Relaxed point defects in ScAlPt4 (Cmcm)

Each is one defect in a periodic cell, named by the atoms that it adds and removes. Nearby atoms may have rearranged, and its site needn't be the most stable one. Unless it was free, the lattice is the bulk crystal's, which may come from another functional.

One interstitial H atom (Al4HPt16Sc4), relaxed in r2SCAN with the lattice free:
25
Lattice="-1.9725 -6.1415 -0.0146 -7.8904 0.0002 0.0002 -11.8354 -0.0183 -7.74" pbc="T T T"
Pt -17.747 -4.098 -7.693
Pt -13.814 -4.109 -7.672
Al -11.823 -4.372 -5.853
Al -15.792 -4.376 -5.828
Sc -13.89 -2.018 -5.821
Sc -9.781 -2.014 -5.823
Pt -15.78 -0.049 -5.819
Pt -11.837 -0.035 -5.825
H -11.835 -1.751 -5.507
Pt -13.812 -4.095 -3.988
Pt -9.86 -4.091 -3.985
Pt -11.829 -6.144 -3.887
Pt -5.925 -0.016 -3.866
Pt -7.893 -2.069 -3.785
Pt -11.833 -2.076 -3.714
Pt -9.863 -6.113 -1.95
Pt -5.918 -6.095 -1.962
Sc -11.83 -4.178 -1.955
Sc -7.896 -4.171 -1.957
Al -5.925 -1.851 -1.933
Al -9.855 -1.839 -1.936
Pt -7.893 -2.085 -0.107
Pt -3.943 -2.065 -0.098
Pt -5.915 -0.014 -0.024
Pt -1.975 -0.015 -0.019
